Relaxed structures from a DFT study of these cases:
- the reaction Mo(NMe2)4 → Mo(NMe2)3* + NMe2* (Mo(NMe2)4 = tetrakis(dimethylamido)molybdenum) on bare TiN(100)
- the reaction Mo(NMe2)4 → C8H23MoN4* + H* (by C-H scission, on the surface's metal atoms; Mo(NMe2)4 = tetrakis(dimethylamido)molybdenum) on bare TiN(100)
- tetrakis(dimethylamido)molybdenum adsorbed on bare TiN(100)

They can include metastable forms and reference structures, such as a clean host or a free molecule. Learned potentials proposed many of the starting structures, and made any amorphous part.

A slab (C8H24MoN56Ti52), relaxed in r2SCAN+rVV10 with the first 52 atoms held:
141
Lattice="10.77 0 0 0 10.77 0 0 0 27.5" pbc="T T F"
N 0 0 6
Ti 2.071 0.414 6
N 4.142 0.828 6
Ti 6.214 1.243 6
N 8.285 1.657 6
Ti 10.356 2.071 6
N 1.657 2.485 6
Ti 3.728 2.9 6
N 5.799 3.314 6
Ti 7.87 3.728 6
N 9.942 4.142 6
Ti 1.243 4.557 6
N 3.314 4.971 6
Ti 5.385 5.385 6
N 7.456 5.799 6
Ti 9.527 6.214 6
N 0.828 6.628 6
Ti 2.9 7.042 6
N 4.971 7.456 6
Ti 7.042 7.87 6
N 9.113 8.285 6
Ti 0.414 8.699 6
N 2.485 9.113 6
Ti 4.557 9.527 6
N 6.628 9.942 6
Ti 8.699 10.356 6
Ti 0 0 8.112
N 2.071 0.414 8.112
Ti 4.142 0.828 8.112
N 6.214 1.243 8.112
Ti 8.285 1.657 8.112
N 10.356 2.071 8.112
Ti 1.657 2.485 8.112
N 3.728 2.9 8.112
Ti 5.799 3.314 8.112
N 7.87 3.728 8.112
Ti 9.942 4.142 8.112
N 1.243 4.557 8.112
Ti 3.314 4.971 8.112
N 5.385 5.385 8.112
Ti 7.456 5.799 8.112
N 9.527 6.214 8.112
Ti 0.828 6.628 8.112
N 2.9 7.042 8.112
Ti 4.971 7.456 8.112
N 7.042 7.87 8.112
Ti 9.113 8.285 8.112
N 0.414 8.699 8.112
Ti 2.485 9.113 8.112
N 4.557 9.527 8.112
Ti 6.628 9.942 8.112
N 8.699 10.356 8.112
Ti 2.076 0.375 10.217
N 4.142 0.823 10.234
Ti 6.215 1.244 10.22
N 8.285 1.655 10.235
Ti 10.357 2.065 10.232
N 1.657 2.486 10.237
Ti 3.728 2.895 10.221
N 5.799 3.316 10.235
Ti 7.871 3.738 10.223
N 9.94 4.147 10.234
Ti 1.236 4.594 10.22
N 3.311 4.976 10.232
Ti 5.373 5.387 10.225
N 7.461 5.802 10.237
Ti 9.555 6.246 10.234
Ti 2.857 7.06 10.231
N 4.97 7.454 10.24
Ti 7.076 7.873 10.227
Ti 4.534 9.516 10.228
N 6.626 9.939 10.237
Ti 8.712 10.33 10.22
N 0.004 10.76 10.246
N 0.825 6.637 10.285
N 9.117 8.286 10.258
Ti 0.416 8.679 10.343
N 2.483 9.108 10.257
Ti 10.754 0.077 12.23
Ti 4.146 0.837 12.225
Ti 8.269 1.667 12.224
Ti 1.669 2.482 12.215
Ti 5.8 3.313 12.231
Ti 9.943 4.114 12.228
Ti 3.325 4.954 12.224
Ti 7.438 5.788 12.224
Ti 4.987 7.456 12.221
Ti 6.626 9.951 12.222
N 2.073 0.425 12.339
N 1.254 4.512 12.304
N 9.505 6.184 12.327
N 2.932 7.022 12.326
N 8.692 10.373 12.341
N 6.215 1.246 12.388
N 10.356 2.079 12.413
N 3.726 2.894 12.392
N 7.865 3.73 12.389
N 5.384 5.385 12.392
N 7.024 7.872 12.359
Ti 9.091 8.278 12.425
Ti 2.509 9.111 12.425
N 4.575 9.535 12.356
N 0.407 8.733 12.492
Ti 0.826 6.625 12.58
N 0.928 6.119 14.63
H 3.031 6.186 14.64
Mo 0.508 8.237 14.577
N 9.047 8.282 14.574
N 2.557 9.132 14.573
H 0.202 4.14 14.704
H 2.335 4.55 14.727
H 9.719 5.405 14.663
H 8.205 6.337 14.665
H 4.061 7.638 14.662
H 1.477 0.16 14.9
H 3.224 0.362 14.874
H 7.689 9.894 14.883
H 9.386 10.352 14.902
C 10.694 5.148 15.062
C 2.224 5.597 15.061
C 8.172 7.292 15.194
H 7.126 7.633 15.176
C 3.74 8.539 15.189
H 4.584 9.244 15.167
C 8.694 9.553 15.195
C 2.417 10.446 15.191
H 10.603 5.07 16.152
H 2.349 5.588 16.151
H 8.458 7.106 16.239
H 3.547 8.263 16.236
H 8.689 9.474 16.287
H 2.456 10.377 16.283
N 0.512 8.241 16.62
H 0.11 10.325 16.655
H 0.894 6.25 17.181
C 0.275 9.485 17.331
C 0.715 7.222 17.622
H 10.164 9.413 17.99
H 1.125 9.746 17.982
H 10.611 7.133 18.29
H 1.573 7.46 18.273

A slab (C8H24MoN56Ti52), relaxed in r2SCAN+rVV10 with the first 52 atoms held:
141
Lattice="10.77 0 0 0 10.77 0 0 0 27.5" pbc="T T F"
N 0 0 6
Ti 2.071 0.414 6
N 4.142 0.828 6
Ti 6.214 1.243 6
N 8.285 1.657 6
Ti 10.356 2.071 6
N 1.657 2.485 6
Ti 3.728 2.9 6
N 5.799 3.314 6
Ti 7.87 3.728 6
N 9.942 4.142 6
Ti 1.243 4.557 6
N 3.314 4.971 6
Ti 5.385 5.385 6
N 7.456 5.799 6
Ti 9.527 6.214 6
N 0.828 6.628 6
Ti 2.9 7.042 6
N 4.971 7.456 6
Ti 7.042 7.87 6
N 9.113 8.285 6
Ti 0.414 8.699 6
N 2.485 9.113 6
Ti 4.557 9.527 6
N 6.628 9.942 6
Ti 8.699 10.356 6
Ti 0 0 8.112
N 2.071 0.414 8.112
Ti 4.142 0.828 8.112
N 6.214 1.243 8.112
Ti 8.285 1.657 8.112
N 10.356 2.071 8.112
Ti 1.657 2.485 8.112
N 3.728 2.9 8.112
Ti 5.799 3.314 8.112
N 7.87 3.728 8.112
Ti 9.942 4.142 8.112
N 1.243 4.557 8.112
Ti 3.314 4.971 8.112
N 5.385 5.385 8.112
Ti 7.456 5.799 8.112
N 9.527 6.214 8.112
Ti 0.828 6.628 8.112
N 2.9 7.042 8.112
Ti 4.971 7.456 8.112
N 7.042 7.87 8.112
Ti 9.113 8.285 8.112
N 0.414 8.699 8.112
Ti 2.485 9.113 8.112
N 4.557 9.527 8.112
Ti 6.628 9.942 8.112
N 8.699 10.356 8.112
Ti 2.082 0.416 10.216
Ti 10.345 2.07 10.216
N 1.659 2.489 10.233
Ti 3.759 2.9 10.22
Ti 7.841 3.705 10.227
N 9.935 4.141 10.237
Ti 1.248 4.563 10.219
N 3.317 4.972 10.236
Ti 5.391 5.365 10.229
N 7.454 5.799 10.241
Ti 9.523 6.208 10.225
N 0.829 6.628 10.235
Ti 2.904 7.047 10.226
N 4.973 7.457 10.241
Ti 7.036 7.891 10.228
N 9.11 8.283 10.237
Ti 0.409 8.692 10.219
N 2.492 9.114 10.237
Ti 4.586 9.55 10.226
Ti 8.668 10.356 10.22
N 10.768 10.767 10.233
N 4.15 0.834 10.262
N 8.277 1.652 10.262
N 5.799 3.311 10.257
N 6.628 9.945 10.257
Ti 6.213 1.243 10.396
Ti 1.634 2.501 12.216
Ti 9.949 4.159 12.226
Ti 3.304 4.982 12.229
Ti 7.459 5.789 12.233
Ti 0.828 6.629 12.232
Ti 4.968 7.467 12.233
Ti 9.122 8.274 12.229
Ti 2.478 9.097 12.226
Ti 0.022 10.753 12.216
Ti 4.058 0.834 12.293
Ti 8.369 1.651 12.294
N 3.691 2.912 12.338
N 5.378 5.405 12.338
N 7.049 7.851 12.339
N 8.736 10.344 12.338
N 2.054 0.412 12.38
N 10.373 2.074 12.379
Ti 5.786 3.316 12.447
N 7.889 3.734 12.353
N 1.242 4.56 12.387
N 9.528 6.21 12.393
N 2.899 7.046 12.393
N 0.415 8.695 12.387
N 4.538 9.522 12.353
Ti 6.642 9.94 12.448
N 6.213 1.243 12.481
Mo 6.214 1.244 14.496
N 5.768 3.465 14.569
H 6.64 5.396 14.627
H 5.788 7.862 14.628
N 6.661 9.792 14.569
H 9.275 1.099 14.671
H 3.156 1.39 14.675
H 3.669 3.328 14.757
H 8.76 9.93 14.757
H 7.787 4.039 14.851
H 4.326 4.971 14.935
H 8.103 8.288 14.939
H 4.642 9.218 14.854
C 6.783 4.39 15.074
C 5.646 8.867 15.075
C 4.502 3.901 15.151
C 7.927 9.359 15.152
C 3.373 0.914 15.634
C 9.057 1.578 15.63
H 9.542 2.57 15.615
H 2.882 10.695 15.625
N 4.793 0.802 15.854
N 7.637 1.684 15.852
H 4.51 3.794 16.246
H 6.689 4.539 16.155
H 5.742 8.719 16.156
H 7.918 9.468 16.247
H 9.559 0.992 16.419
H 2.878 1.507 16.423
C 5.016 0.212 17.161
C 7.414 2.273 17.16
H 6.363 2.516 17.304
H 8.008 3.188 17.305
H 4.422 10.068 17.305
H 6.067 10.74 17.304
H 4.711 0.911 17.956
H 7.72 1.574 17.954

A slab (C8H24MoN56Ti52), relaxed in r2SCAN+rVV10 with the first 52 atoms held:
141
Lattice="10.77 0 0 0 10.77 0 0 0 27.5" pbc="T T F"
N 0 0 6
Ti 2.071 0.414 6
N 4.142 0.828 6
Ti 6.214 1.243 6
N 8.285 1.657 6
Ti 10.356 2.071 6
N 1.657 2.485 6
Ti 3.728 2.9 6
N 5.799 3.314 6
Ti 7.87 3.728 6
N 9.942 4.142 6
Ti 1.243 4.557 6
N 3.314 4.971 6
Ti 5.385 5.385 6
N 7.456 5.799 6
Ti 9.527 6.214 6
N 0.828 6.628 6
Ti 2.9 7.042 6
N 4.971 7.456 6
Ti 7.042 7.87 6
N 9.113 8.285 6
Ti 0.414 8.699 6
N 2.485 9.113 6
Ti 4.557 9.527 6
N 6.628 9.942 6
Ti 8.699 10.356 6
Ti 0 0 8.112
N 2.071 0.414 8.112
Ti 4.142 0.828 8.112
N 6.214 1.243 8.112
Ti 8.285 1.657 8.112
N 10.356 2.071 8.112
Ti 1.657 2.485 8.112
N 3.728 2.9 8.112
Ti 5.799 3.314 8.112
N 7.87 3.728 8.112
Ti 9.942 4.142 8.112
N 1.243 4.557 8.112
Ti 3.314 4.971 8.112
N 5.385 5.385 8.112
Ti 7.456 5.799 8.112
N 9.527 6.214 8.112
Ti 0.828 6.628 8.112
N 2.9 7.042 8.112
Ti 4.971 7.456 8.112
N 7.042 7.87 8.112
Ti 9.113 8.285 8.112
N 0.414 8.699 8.112
Ti 2.485 9.113 8.112
N 4.557 9.527 8.112
Ti 6.628 9.942 8.112
N 8.699 10.356 8.112
Ti 2.071 0.404 10.223
N 4.142 0.827 10.235
Ti 6.214 1.247 10.221
N 8.285 1.656 10.237
Ti 10.354 2.078 10.232
N 1.657 2.487 10.235
Ti 3.726 2.899 10.22
N 5.799 3.319 10.234
Ti 7.866 3.767 10.216
N 9.938 4.153 10.245
Ti 1.23 4.582 10.22
N 3.316 4.974 10.238
Ti 5.408 5.396 10.23
Ti 2.866 7.04 10.227
N 4.972 7.458 10.24
Ti 7.084 7.853 10.231
Ti 0.386 8.667 10.234
N 2.48 9.11 10.237
Ti 4.568 9.525 10.225
N 6.631 9.936 10.233
Ti 8.705 10.319 10.219
N 0.001 10.765 10.233
N 7.458 5.804 10.257
Ti 9.525 6.233 10.345
N 0.824 6.627 10.257
N 9.116 8.276 10.285
Ti -0.001 0.029 12.226
Ti 4.142 0.829 12.231
Ti 8.272 1.66 12.215
Ti 1.673 2.475 12.224
Ti 5.795 3.306 12.224
Ti 9.958 4.065 12.23
Ti 3.315 4.961 12.223
Ti 4.955 7.456 12.221
Ti 2.504 9.125 12.224
Ti 6.617 9.959 12.226
N 7.869 3.717 12.338
N 1.25 4.54 12.343
N 7.009 7.889 12.328
N 0.436 8.729 12.324
N 8.688 10.401 12.305
N 2.077 0.412 12.389
N 6.215 1.249 12.392
N 10.355 2.063 12.413
N 3.727 2.897 12.388
N 5.367 5.378 12.358
Ti 7.434 5.801 12.425
Ti 0.851 6.636 12.425
N 2.918 7.041 12.356
N 4.558 9.527 12.391
N 9.535 6.181 12.491
Ti 9.115 8.289 12.578
N 7.408 5.768 14.577
N 0.914 6.66 14.57
Mo 9.444 6.676 14.576
H 1.676 8.638 14.632
N 9.009 8.79 14.63
H 0.185 9.596 14.615
H 5.848 7.204 14.679
H 6.912 8.633 14.688
H 7.537 10.302 14.679
H 9.649 0.025 14.766
H 6.835 3.738 14.885
H 8.569 4.019 14.896
H 0.692 4.575 14.907
H 2.363 5.13 14.866
H 2.813 7.391 15.148
C 7.699 9.276 15.061
C 9.986 9.787 15.065
C 7.609 4.463 15.195
C 1.342 5.41 15.189
H 5.394 5.583 15.195
C 6.211 6.318 15.206
C 1.755 7.691 15.17
H 6.406 6.606 16.25
H 1.47 7.878 16.216
H 7.595 9.342 16.151
H 10.126 9.814 16.153
H 7.581 4.533 16.287
H 1.362 5.492 16.281
H 9.947 4.607 16.641
N 9.458 6.672 16.618
H 9.009 8.647 17.185
C 9.757 5.438 17.322
C 9.233 7.683 17.623
H 8.93 5.14 17.986
H 10.645 5.546 17.966
H 8.394 7.411 18.286
H 10.113 7.805 18.277

A slab (C8H24MoN56Ti52), relaxed in r2SCAN+rVV10 with the first 52 atoms held:
141
Lattice="10.77 0 0 0 10.77 0 0 0 27.5" pbc="T T F"
N 0 0 6
Ti 2.071 0.414 6
N 4.142 0.828 6
Ti 6.214 1.243 6
N 8.285 1.657 6
Ti 10.356 2.071 6
N 1.657 2.485 6
Ti 3.728 2.9 6
N 5.799 3.314 6
Ti 7.87 3.728 6
N 9.942 4.142 6
Ti 1.243 4.557 6
N 3.314 4.971 6
Ti 5.385 5.385 6
N 7.456 5.799 6
Ti 9.527 6.214 6
N 0.828 6.628 6
Ti 2.9 7.042 6
N 4.971 7.456 6
Ti 7.042 7.87 6
N 9.113 8.285 6
Ti 0.414 8.699 6
N 2.485 9.113 6
Ti 4.557 9.527 6
N 6.628 9.942 6
Ti 8.699 10.356 6
Ti 0 0 8.112
N 2.071 0.414 8.112
Ti 4.142 0.828 8.112
N 6.214 1.243 8.112
Ti 8.285 1.657 8.112
N 10.356 2.071 8.112
Ti 1.657 2.485 8.112
N 3.728 2.9 8.112
Ti 5.799 3.314 8.112
N 7.87 3.728 8.112
Ti 9.942 4.142 8.112
N 1.243 4.557 8.112
Ti 3.314 4.971 8.112
N 5.385 5.385 8.112
Ti 7.456 5.799 8.112
N 9.527 6.214 8.112
Ti 0.828 6.628 8.112
N 2.9 7.042 8.112
Ti 4.971 7.456 8.112
N 7.042 7.87 8.112
Ti 9.113 8.285 8.112
N 0.414 8.699 8.112
Ti 2.485 9.113 8.112
N 4.557 9.527 8.112
Ti 6.628 9.942 8.112
N 8.699 10.356 8.112
N 0 0.011 10.236
Ti 2.061 0.435 10.201
N 4.148 0.828 10.228
Ti 6.226 1.248 10.229
Ti 3.694 2.901 10.231
N 5.799 3.314 10.243
Ti 7.905 3.727 10.231
Ti 5.373 5.38 10.229
N 7.45 5.8 10.228
Ti 9.538 6.192 10.201
N 0.828 6.617 10.236
Ti 2.893 7.013 10.22
N 4.966 7.451 10.235
Ti 7.039 7.875 10.216
N 9.111 8.29 10.229
Ti 0.414 8.699 10.232
N 2.487 9.108 10.229
Ti 4.559 9.523 10.216
N 6.633 9.946 10.235
Ti 8.705 10.385 10.22
N 8.298 1.67 10.255
Ti 10.381 2.107 10.321
N 1.656 2.484 10.275
N 9.943 4.144 10.275
Ti 1.218 4.52 10.321
N 3.3 4.957 10.255
Ti 4.193 0.804 12.22
Ti 5.799 3.314 12.225
Ti 7.406 5.824 12.22
Ti 0.829 6.686 12.231
Ti 4.962 7.46 12.229
Ti 9.098 8.292 12.213
Ti 2.5 9.106 12.213
Ti 6.636 9.937 12.229
Ti 0 10.712 12.231
N 2.105 0.344 12.251
Ti 8.28 1.66 12.264
Ti 3.319 4.968 12.264
N 9.494 6.284 12.251
N 6.226 1.246 12.398
N 3.751 2.884 12.355
N 7.848 3.743 12.355
N 5.372 5.382 12.398
N 2.9 7.04 12.375
N 7.034 7.878 12.383
N 0.414 8.699 12.393
N 4.565 9.52 12.383
N 8.699 10.358 12.375
N 10.371 2.071 12.518
Ti 1.711 2.38 12.465
Ti 9.888 4.25 12.463
N 1.227 4.556 12.519
H 0.369 0.171 14.539
H 9.207 0.766 14.502
Mo 0.416 3.314 14.526
H 2.394 5.86 14.503
H 0.462 6.457 14.539
H 3.87 1.004 14.608
N 1.86 1.682 14.566
N 9.741 4.946 14.566
H 7.731 5.623 14.608
H 9.565 7.059 14.705
H 2.036 10.338 14.705
H 3.646 2.744 14.935
H 7.956 3.884 14.936
C 1.351 0.391 14.974
C 10.25 6.236 14.974
C 3.208 1.762 15.093
C 8.393 4.866 15.093
C 9.062 1.189 15.497
C 2.539 5.436 15.498
H 7.991 1.434 15.609
H 3.61 5.189 15.609
N 9.882 2.355 15.709
N 1.718 4.27 15.711
H 1.201 0.349 16.063
H 10.401 6.279 16.063
H 9.27 0.382 16.221
H 3.252 1.512 16.162
H 8.349 5.116 16.163
H 2.333 6.243 16.222
C 9.603 2.892 17.026
C 1.997 3.733 17.028
H 1.525 2.76 17.16
H 8.523 3.005 17.203
H 3.078 3.621 17.205
H 10.077 3.865 17.159
H 9.985 2.221 17.813
H 1.615 4.403 17.815

A slab (C8H24MoN56Ti52, net moment 2.1 μB), relaxed in r2SCAN+rVV10 with the first 52 atoms held:
141
Lattice="10.77 0 0 0 10.77 0 0 0 27.5" pbc="T T F"
N 0 0 6
Ti 2.071 0.414 6
N 4.142 0.828 6
Ti 6.214 1.243 6
N 8.285 1.657 6
Ti 10.356 2.071 6
N 1.657 2.485 6
Ti 3.728 2.9 6
N 5.799 3.314 6
Ti 7.87 3.728 6
N 9.942 4.142 6
Ti 1.243 4.557 6
N 3.314 4.971 6
Ti 5.385 5.385 6
N 7.456 5.799 6
Ti 9.527 6.214 6
N 0.828 6.628 6
Ti 2.9 7.042 6
N 4.971 7.456 6
Ti 7.042 7.87 6
N 9.113 8.285 6
Ti 0.414 8.699 6
N 2.485 9.113 6
Ti 4.557 9.527 6
N 6.628 9.942 6
Ti 8.699 10.356 6
Ti 0 0 8.112
N 2.071 0.414 8.112
Ti 4.142 0.828 8.112
N 6.214 1.243 8.112
Ti 8.285 1.657 8.112
N 10.356 2.071 8.112
Ti 1.657 2.485 8.112
N 3.728 2.9 8.112
Ti 5.799 3.314 8.112
N 7.87 3.728 8.112
Ti 9.942 4.142 8.112
N 1.243 4.557 8.112
Ti 3.314 4.971 8.112
N 5.385 5.385 8.112
Ti 7.456 5.799 8.112
N 9.527 6.214 8.112
Ti 0.828 6.628 8.112
N 2.9 7.042 8.112
Ti 4.971 7.456 8.112
N 7.042 7.87 8.112
Ti 9.113 8.285 8.112
N 0.414 8.699 8.112
Ti 2.485 9.113 8.112
N 4.557 9.527 8.112
Ti 6.628 9.942 8.112
N 8.699 10.356 8.112
Ti 2.064 0.379 10.219
N 4.141 0.826 10.234
Ti 6.218 1.247 10.221
N 8.287 1.656 10.237
Ti 10.356 2.068 10.223
N 1.656 2.485 10.239
Ti 3.729 2.897 10.223
N 5.799 3.317 10.235
Ti 7.871 3.738 10.225
N 9.94 4.149 10.235
Ti 1.237 4.585 10.22
N 3.311 4.977 10.236
Ti 5.376 5.388 10.227
N 7.46 5.804 10.236
Ti 9.546 6.244 10.236
Ti 2.865 7.063 10.23
N 4.969 7.456 10.238
Ti 7.069 7.875 10.222
Ti 4.533 9.521 10.223
N 6.627 9.942 10.237
Ti 8.722 10.334 10.221
N 0.827 6.629 10.268
N 9.117 8.286 10.258
N 2.482 9.111 10.257
N 0.004 10.757 10.272
Ti 0.417 8.679 10.371
Ti 4.149 0.843 12.226
Ti 8.271 1.668 12.227
Ti 1.666 2.487 12.221
Ti 5.8 3.316 12.233
Ti 9.938 4.12 12.229
Ti 3.327 4.955 12.229
Ti 7.441 5.793 12.225
Ti 4.979 7.458 12.22
Ti 6.624 9.955 12.222
Ti 10.758 0.058 12.305
N 2.078 0.433 12.326
N 1.251 4.519 12.315
N 9.509 6.197 12.344
N 2.922 7.034 12.343
N 4.578 9.541 12.35
N 8.684 10.375 12.327
N 6.216 1.249 12.389
N 10.356 2.074 12.411
N 3.727 2.899 12.393
N 7.866 3.733 12.392
N 5.384 5.389 12.394
N 7.018 7.875 12.351
Ti 9.078 8.292 12.431
N 0.414 8.696 12.43
Ti 2.515 9.131 12.429
Ti 0.833 6.598 12.469
Mo 0.461 8.461 14.547
N 0.904 6.238 14.611
H 8.25 6.385 14.641
H 4.011 7.688 14.645
N 8.977 8.382 14.562
N 2.573 9.253 14.562
H 9.707 5.478 14.687
H 3.013 6.29 14.687
H 0.216 4.251 14.772
H 2.301 4.667 14.774
H 1.687 0.387 14.862
H 3.465 0.387 14.873
H 7.419 9.794 14.875
H 9.06 10.48 14.863
C 10.689 5.27 15.087
C 2.185 5.722 15.088
C 8.192 7.323 15.195
H 7.132 7.608 15.227
C 3.703 8.577 15.198
H 4.573 9.248 15.23
C 8.473 9.614 15.169
C 2.562 10.585 15.168
H 10.616 5.241 16.183
H 2.263 5.725 16.184
H 8.527 7.131 16.224
H 3.467 8.273 16.227
H 8.489 9.542 16.262
H 2.575 10.513 16.261
H 0.001 10.764 16.495
N 0.412 8.7 16.582
H 0.806 6.723 17.162
C 0.159 9.97 17.225
C 0.615 7.698 17.6
H 10.039 9.927 17.876
H 0.996 10.271 17.877
H 10.506 7.605 18.262
H 1.466 7.948 18.256

A slab (C8H24MoN56Ti52, net moment 2.1 μB), relaxed in r2SCAN+rVV10 with the first 52 atoms held:
141
Lattice="10.77 0 0 0 10.77 0 0 0 27.5" pbc="T T F"
N 0 0 6
Ti 2.071 0.414 6
N 4.142 0.828 6
Ti 6.214 1.243 6
N 8.285 1.657 6
Ti 10.356 2.071 6
N 1.657 2.485 6
Ti 3.728 2.9 6
N 5.799 3.314 6
Ti 7.87 3.728 6
N 9.942 4.142 6
Ti 1.243 4.557 6
N 3.314 4.971 6
Ti 5.385 5.385 6
N 7.456 5.799 6
Ti 9.527 6.214 6
N 0.828 6.628 6
Ti 2.9 7.042 6
N 4.971 7.456 6
Ti 7.042 7.87 6
N 9.113 8.285 6
Ti 0.414 8.699 6
N 2.485 9.113 6
Ti 4.557 9.527 6
N 6.628 9.942 6
Ti 8.699 10.356 6
Ti 0 0 8.112
N 2.071 0.414 8.112
Ti 4.142 0.828 8.112
N 6.214 1.243 8.112
Ti 8.285 1.657 8.112
N 10.356 2.071 8.112
Ti 1.657 2.485 8.112
N 3.728 2.9 8.112
Ti 5.799 3.314 8.112
N 7.87 3.728 8.112
Ti 9.942 4.142 8.112
N 1.243 4.557 8.112
Ti 3.314 4.971 8.112
N 5.385 5.385 8.112
Ti 7.456 5.799 8.112
N 9.527 6.214 8.112
Ti 0.828 6.628 8.112
N 2.9 7.042 8.112
Ti 4.971 7.456 8.112
N 7.042 7.87 8.112
Ti 9.113 8.285 8.112
N 0.414 8.699 8.112
Ti 2.485 9.113 8.112
N 4.557 9.527 8.112
Ti 6.628 9.942 8.112
N 8.699 10.356 8.112
Ti 2.071 0.404 10.225
N 4.142 0.825 10.235
Ti 6.213 1.245 10.223
N 8.285 1.657 10.239
Ti 10.356 2.074 10.223
N 1.655 2.487 10.237
Ti 3.724 2.895 10.221
N 5.801 3.316 10.234
Ti 7.877 3.764 10.219
Ti 1.219 4.578 10.22
N 3.315 4.97 10.237
Ti 5.409 5.391 10.223
Ti 2.872 7.037 10.222
N 4.972 7.456 10.238
Ti 7.077 7.85 10.23
Ti 0.395 8.668 10.236
N 2.482 9.109 10.237
Ti 4.566 9.524 10.227
N 6.631 9.935 10.236
Ti 8.705 10.328 10.22
N 0.002 10.763 10.235
N 9.937 4.155 10.271
N 7.459 5.801 10.257
N 0.825 6.626 10.258
N 9.115 8.283 10.269
Ti 9.524 6.234 10.371
Ti 0.004 0.023 12.229
Ti 4.141 0.826 12.233
Ti 8.275 1.655 12.22
Ti 1.67 2.474 12.227
Ti 5.793 3.299 12.226
Ti 3.318 4.957 12.222
Ti 4.962 7.454 12.22
Ti 2.501 9.119 12.225
Ti 6.614 9.958 12.229
N 7.863 3.709 12.326
Ti 9.953 4.085 12.304
N 1.258 4.537 12.327
N 7.019 7.878 12.344
N 0.433 8.715 12.344
N 8.69 10.393 12.315
N 2.076 0.41 12.392
N 6.214 1.243 12.393
N 10.356 2.068 12.411
N 3.726 2.893 12.389
N 5.364 5.371 12.35
Ti 7.427 5.781 12.43
N 9.527 6.216 12.43
Ti 0.864 6.619 12.431
N 2.924 7.038 12.352
N 4.558 9.524 12.394
Ti 9.109 8.314 12.469
Mo 9.479 6.454 14.549
N 7.37 5.658 14.563
N 0.962 6.527 14.564
N 9.038 8.675 14.611
H 5.931 7.222 14.65
H 1.696 8.522 14.65
H 6.93 8.623 14.686
H 0.237 9.432 14.686
H 7.642 10.246 14.776
H 9.729 10.661 14.769
H 6.484 3.75 14.871
H 8.262 3.757 14.861
H 0.865 4.43 14.863
H 2.51 5.104 14.876
C 7.758 9.191 15.088
C 10.024 9.642 15.085
C 7.384 4.326 15.168
C 1.457 5.291 15.17
H 5.37 5.661 15.232
C 6.24 6.332 15.2
H 2.81 7.293 15.233
C 1.75 7.582 15.201
H 6.477 6.635 16.23
H 1.415 7.771 16.23
H 7.679 9.186 16.184
H 10.097 9.673 16.181
H 7.37 4.396 16.261
H 1.441 5.362 16.263
H 9.931 4.156 16.504
N 9.525 6.222 16.585
C 9.775 4.953 17.232
H 9.138 8.201 17.162
C 9.328 7.227 17.6
H 8.937 4.656 17.885
H 10.665 4.996 17.882
H 8.477 6.98 18.26
H 10.209 7.319 18.261
